Relaxed crystal structures

Mg15Ni16PdO32 (I4/mmm), relaxed in r2SCAN+U:
{"group": "I4/mmm", "cell": {"a": 8.359, "c": 16.993}, "sites": [["Pd", "2a", 0, 0, 0], ["Mg", "2b", 0, 0, 0.5], ["Mg", "4c", 0, 0.5, 0], ["Mg", "8h", 0.2498, 0.2498, 0], ["Mg", "4e", 0, 0, 0.2577], ["Mg", "4d", 0, 0.5, 0.25], ["Mg", "8f", 0.25, 0.25, 0.25], ["Ni", "16n", 0, 0.2461, 0.1281], ["Ni", "16n", 0, 0.2519, 0.3758], ["O", "8i", 0.2492, 0, 0], ["O", "8j", 0.2486, 0.5, 0], ["O", "16n", 0, 0.2523, 0.2528], ["O", "4e", 0, 0, 0.1435], ["O", "4e", 0, 0, 0.3777], ["O", "8g", 0, 0.5, 0.1237], ["O", "16m", 0.2489, 0.2489, 0.1248]]}

CuMg15Ni16O32 (I4/mmm), relaxed in r2SCAN+U:
{"group": "I4/mmm", "cell": {"a": 8.365, "c": 16.811}, "sites": [["Cu", "2a", 0, 0, 0], ["Mg", "2b", 0, 0, 0.5], ["Mg", "4c", 0, 0.5, 0], ["Mg", "8h", 0.2489, 0.2489, 0], ["Mg", "4e", 0, 0, 0.2526], ["Mg", "4d", 0, 0.5, 0.25], ["Mg", "8f", 0.25, 0.25, 0.25], ["Ni", "16n", 0, 0.248, 0.1259], ["Ni", "16n", 0, 0.2507, 0.3753], ["O", "8i", 0.2461, 0, 0], ["O", "8j", 0.2488, 0.5, 0], ["O", "16n", 0, 0.2509, 0.2509], ["O", "4e", 0, 0, 0.1322], ["O", "4e", 0, 0, 0.376], ["O", "8g", 0, 0.5, 0.1242], ["O", "16m", 0.2496, 0.2496, 0.1249]]}

Mg15Ni16CrO32 (I4/mmm), relaxed in r2SCAN+U:
{"group": "I4/mmm", "cell": {"a": 8.411, "c": 16.697}, "sites": [["Cr", "2a", 0, 0, 0], ["Mg", "2b", 0, 0, 0.5], ["Mg", "4c", 0, 0.5, 0], ["Mg", "8h", 0.2507, 0.2507, 0], ["Mg", "4e", 0, 0, 0.25], ["Mg", "4d", 0, 0.5, 0.25], ["Mg", "8f", 0.25, 0.25, 0.25], ["Ni", "16n", 0, 0.2516, 0.1248], ["Ni", "16n", 0, 0.2498, 0.3751], ["O", "8i", 0.2597, 0, 0], ["O", "8j", 0.2514, 0.5, 0], ["O", "16n", 0, 0.2495, 0.2498], ["O", "4e", 0, 0, 0.1235], ["O", "4e", 0, 0, 0.3747], ["O", "8g", 0, 0.5, 0.1258], ["O", "16m", 0.2499, 0.2499, 0.125]]}

Mg17Ni18RhO36 (C2/m), relaxed in r2SCAN+U:
{"group": "C2/m", "cell": {"a": 17.845, "b": 8.364, "c": 8.916, "beta": 89.57}, "sites": [["Rh", "2a", 0, 0, 0], ["Mg", "2b", 0, 0.5, 0], ["Mg", "4i", 0.0016, 0, 0.3327], ["Mg", "4i", 0.5004, 0, 0.3335], ["Mg", "4i", 0.1665, 0, 0.0039], ["Mg", "4i", 0.1692, 0, 0.3384], ["Mg", "4i", 0.1672, 0, 0.6671], ["Mg", "4i", 0.3334, 0, -0.0002], ["Mg", "4i", 0.334, 0, 0.3335], ["Mg", "4i", 0.3333, 0, 0.6666], ["Ni", "4f", 0.25, 0.25, 0.5], ["Ni", "8j", 0.2503, 0.25, 0.1667], ["Ni", "8j", 0.0845, 0.249, 0.1691], ["Ni", "8j", 0.0833, 0.2494, 0.5006], ["Ni", "8j", 0.0836, 0.251, 0.8326], ["O", "4i", 0.0909, 0, 0.1819], ["O", "4i", 0.0836, 0, 0.5038], ["O", "4i", 0.0846, 0, 0.8319], ["O", "4i", 0.2518, 0, 0.1676], ["O", "4i", 0.2506, 0, 0.5009], ["O", "4i", 0.2498, 0, 0.8342], ["O", "4i", 0.4173, 0, 0.1664], ["O", "4i", 0.4169, 0, 0.4997], ["O", "4i", 0.4167, 0, 0.8335], ["O", "4g", 0, 0.2521, 0], ["O", "8j", 0.0002, 0.2498, 0.333], ["O", "8j", 0.1665, 0.2497, 0.0005], ["O", "8j", 0.1676, 0.2514, 0.3352], ["O", "8j", 0.1665, 0.2499, 0.667]]}

CuMg15Ni16O32 (I4/mmm), relaxed in HSE06:
{"group": "I4/mmm", "cell": {"a": 8.354, "c": 16.788}, "sites": [["Cu", "2a", 0, 0, 0], ["Mg", "2b", 0, 0, 0.5], ["Mg", "4c", 0, 0.5, 0], ["Mg", "8h", 0.249, 0.249, 0], ["Mg", "4e", 0, 0, 0.2524], ["Mg", "4d", 0, 0.5, 0.25], ["Mg", "8f", 0.25, 0.25, 0.25], ["Ni", "16n", 0, 0.2482, 0.1259], ["Ni", "16n", 0, 0.2507, 0.3753], ["O", "8i", 0.246, 0, 0], ["O", "8j", 0.2489, 0.5, 0], ["O", "16n", 0, 0.2509, 0.2509], ["O", "4e", 0, 0, 0.1319], ["O", "4e", 0, 0, 0.3759], ["O", "8g", 0, 0.5, 0.1242], ["O", "16m", 0.2496, 0.2496, 0.1249]]}

Mg17Ni18RhO36 (P-1), relaxed in r2SCAN+U:
{"group": "P-1", "cell": {"a": 7.27, "b": 7.267, "c": 13.627, "alpha": 89.56, "beta": 79.33, "gamma": 70.39}, "sites": [["Rh", "1a", 0, 0, 0], ["Mg", "1e", 0.5, 0.5, 0], ["Mg", "2i", 0.332, 0.8936, 0.1121], ["Mg", "2i", 0.8375, 0.388, 0.1121], ["Mg", "2i", 0.1699, 0.2828, 0.226], ["Mg", "2i", 0.6666, 0.7783, 0.2235], ["Mg", "2i", 0.5022, 0.1673, 0.334], ["Mg", "2i", 0.0004, 0.6693, 0.3339], ["Mg", "2i", 0.3337, 0.556, 0.4446], ["Mg", "2i", 0.8336, 0.0561, 0.4449], ["Ni", "2i", 0.2505, 0.2514, 0.0015], ["Ni", "2i", 0.0842, 0.6381, 0.1121], ["Ni", "2i", 0.5821, 0.1403, 0.1123], ["Ni", "2i", 0.9192, 0.0312, 0.2237], ["Ni", "2i", 0.4187, 0.5299, 0.2223], ["Ni", "2i", 0.2509, 0.918, 0.3337], ["Ni", "2i", 0.7511, 0.4178, 0.3338], ["Ni", "2i", 0.0836, 0.3061, 0.4452], ["Ni", "2i", 0.5836, 0.806, 0.4446], ["O", "1d", 0.5, 0, 0], ["O", "1c", 0, 0.5, 0], ["O", "2i", 0.2539, 0.7461, -0.0001], ["O", "2i", 0.0917, 0.1522, 0.1212], ["O", "2i", 0.5848, 0.6404, 0.1112], ["O", "2i", 0.8328, 0.889, 0.1123], ["O", "2i", 0.336, 0.3919, 0.1118], ["O", "2i", 0.4205, 0.0285, 0.2239], ["O", "2i", 0.9166, 0.5324, 0.2239], ["O", "2i", 0.1676, 0.7797, 0.2222], ["O", "2i", 0.6685, 0.2788, 0.2223], ["O", "2i", 0.2516, 0.4187, 0.3342], ["O", "2i", 0.7512, 0.9182, 0.3338], ["O", "2i", 0.0008, 0.1685, 0.3355], ["O", "2i", 0.5006, 0.6674, 0.3338], ["O", "2i", 0.5838, 0.306, 0.4447], ["O", "2i", 0.0838, 0.8061, 0.4442], ["O", "2i", 0.3339, 0.0559, 0.4447], ["O", "2i", 0.8335, 0.5561, 0.4446]]}

CuMg11Ni12O24 (C2/m), relaxed in r2SCAN+U:
{"group": "C2/m", "cell": {"a": 11.857, "b": 8.372, "c": 9.342, "beta": 107.86}, "sites": [["Cu", "2a", 0, 0, 0], ["Mg", "2b", 0, 0.5, 0], ["Mg", "4i", 0.3363, 0, 0.3359], ["Mg", "4i", 0.8334, 0, 0.3332], ["Mg", "8j", 0.1676, 0.2476, 0.1669], ["Mg", "4h", 0, 0.2488, 0.5], ["Ni", "4i", 0.2506, 0, 0.0022], ["Ni", "4i", 0.5841, 0, 0.3326], ["Ni", "4i", 0.0855, 0, 0.3333], ["Ni", "8j", 0.9172, 0.2503, 0.1665], ["Ni", "4f", 0.25, 0.25, 0.5], ["O", "4i", 0.1762, 0, 0.1758], ["O", "4i", 0.4186, 0, 0.167], ["O", "4i", 0.6677, 0, 0.1659], ["O", "4i", 0.9195, 0, 0.1614], ["O", "2c", 0, 0, 0.5], ["O", "2d", 0, 0.5, 0.5], ["O", "4i", 0.2509, 0, 0.5016], ["O", "4g", 0, 0.25, 0], ["O", "4e", 0.25, 0.25, 0], ["O", "8j", 0.335, 0.2519, 0.3339], ["O", "8j", 0.0839, 0.2496, 0.333]]}

CuMg11Ni12O24 (P-1), relaxed in r2SCAN+U:
{"group": "P-1", "cell": {"a": 7.258, "b": 7.255, "c": 9.34, "alpha": 104.52, "beta": 104.52, "gamma": 70.51}, "sites": [["Cu", "1a", 0, 0, 0], ["Ni", "1e", 0.5, 0.5, 0], ["Ni", "2i", 0.3359, 0.3354, 0.3353], ["Ni", "2i", 0.8339, 0.8339, 0.3325], ["Ni", "2i", 0.4167, 0.9184, 0.1671], ["Ni", "2i", 0.9185, 0.4166, 0.1673], ["Ni", "2i", 0.2494, 0.7506, 0.5001], ["Ni", "1f", 0.5, 0, 0.5], ["Mg", "1g", 0, 0.5, 0.5], ["Mg", "2i", 0.2508, 0.2504, 0.0024], ["Mg", "2i", 0.5837, 0.5855, 0.3333], ["Mg", "2i", 0.0871, 0.0851, 0.3342], ["Mg", "2i", 0.1674, 0.6662, 0.1658], ["Mg", "2i", 0.6674, 0.1684, 0.1661], ["O", "2i", 0.1753, 0.175, 0.1749], ["O", "2i", 0.4185, 0.4184, 0.1669], ["O", "2i", 0.668, 0.6682, 0.1662], ["O", "2i", 0.9195, 0.9196, 0.1618], ["O", "1b", 0, 0, 0.5], ["O", "1h", 0.5, 0.5, 0.5], ["O", "2i", 0.2495, 0.2513, 0.5021], ["O", "2i", 0.2512, 0.7485, 0.0001], ["O", "1d", 0.5, 0, 0], ["O", "1c", 0, 0.5, 0], ["O", "2i", 0.5869, 0.0823, 0.3331], ["O", "2i", 0.0825, 0.5864, 0.3334], ["O", "2i", 0.3328, 0.8334, 0.3326], ["O", "2i", 0.8344, 0.3336, 0.3334]]}

CuMg11Ni12O24 (Cm), relaxed in r2SCAN+U:
{"group": "Cm", "cell": {"a": 11.856, "b": 8.371, "c": 9.343, "beta": 107.86}, "sites": [["Cu", "2a", 0.0001, 0, 0.0001], ["Ni", "2a", 0.5, 0, -0.0001], ["Ni", "2a", 0.3358, 0, 0.3356], ["Ni", "2a", 0.6642, 0, 0.6648], ["Ni", "2a", 0.8338, 0, 0.3325], ["Ni", "2a", 0.1663, 0, 0.6676], ["Ni", "4b", 0.1676, 0.2487, 0.1672], ["Ni", "4b", 0.8325, 0.249, 0.8328], ["Ni", "4b", 0, 0.2493, 0.5], ["Ni", "2a", 0.2506, 0, 0.0023], ["Mg", "2a", 0.7494, 0, 0.9976], ["Mg", "2a", 0.5847, 0, 0.3333], ["Mg", "2a", 0.4164, 0, 0.667], ["Mg", "2a", 0.085, 0, 0.3338], ["Mg", "2a", 0.9139, 0, 0.666], ["Mg", "4b", 0.9167, 0.2513, 0.1659], ["Mg", "4b", 0.0832, 0.2494, 0.8341], ["Mg", "4b", 0.25, 0.2498, 0.5], ["O", "2a", 0.176, 0, 0.1759], ["O", "2a", 0.8242, 0, 0.8246], ["O", "2a", 0.4192, 0, 0.1673], ["O", "2a", 0.5815, 0, 0.8335], ["O", "2a", 0.6678, 0, 0.1659], ["O", "2a", 0.3325, 0, 0.8339], ["O", "2a", 0.9192, 0, 0.1621], ["O", "2a", 0.0799, 0, 0.8372], ["O", "2a", -0.0001, 0, 0.5001], ["O", "2a", 0.5002, 0, 0.5], ["O", "2a", 0.2505, 0, 0.5021], ["O", "2a", 0.7495, 0, 0.498], ["O", "4b", 0, 0.2497, 0.0001], ["O", "4b", 0.2501, 0.2509, 0], ["O", "4b", 0.3345, 0.252, 0.3334], ["O", "4b", 0.6656, 0.2522, 0.6667], ["O", "4b", 0.0838, 0.2496, 0.3333], ["O", "4b", 0.9163, 0.2497, 0.6667]]}
